Relaxed structures from a DFT study of Ta3I7 (Cmce)

They can include metastable forms and reference structures, such as a clean host or a free molecule. Learned potentials proposed many of the starting structures, and made any amorphous part.

A crystal (Ta3I7), relaxed in rev-vdW-DF2:
{"group": "Cmce", "cell": {"a": 15.125, "b": 14.709, "c": 12.623}, "sites": [["I", "8d", 0.2415, 0, 0.5], ["I", "8e", 0.25, 0.1403, 0.25], ["I", "8f", 0, 0.1334, 0.267], ["I", "16g", 0.1229, 0.097, 0.7601], ["I", "16g", 0.1234, 0.2277, 0.0148], ["Ta", "8f", 0, 0.1035, 0.9285], ["Ta", "16g", 0.1032, 0.0537, 0.1059]]}
